Relaxed structures: F-43m CdTe(110) on F-43m GaN(110)

1 cell of CdTe(110) on 2 of GaN(110), with [1-10] along [001]; the film is strained by −2.6% and −2.6% in the plane and +2.7% along its normal. The learned potential PET-MAD placed the film on the substrate, for up to three pairs of terminations. DFT then relaxed up to 6 Å on each side of the interface, with the rest of the substrate held and the rest of the film rigid, and the same atoms of each slab alone.

The strained slab of F-43m CdTe(110) alone (10 Cd and 10 Te atoms), relaxed in r2SCAN+rVV10:
20
Lattice="0 4.4965 0 -6.359 0 0 0 0 35.84" pbc="T T F"
Te -3.053 3.705 7.023
Cd -4.406 1.459 7.868
Cd -1.796 3.708 9.524
Te -0.109 1.459 9.692
Cd -4.877 1.445 11.995
Te -3.214 3.693 11.994
Te -0.035 1.445 14.365
Cd -1.698 3.693 14.365
Cd -4.877 1.445 16.736
Te -3.214 3.693 16.735
Te -0.035 1.445 19.106
Cd -1.698 3.693 19.107
Cd -4.877 1.445 21.478
Te -3.214 3.693 21.477
Te -0.035 1.445 23.848
Cd -1.698 3.693 23.849
Te -3.285 3.707 26.147
Cd -4.969 1.46 26.313
Cd -1.223 3.708 27.973
Te -6.225 1.459 28.817
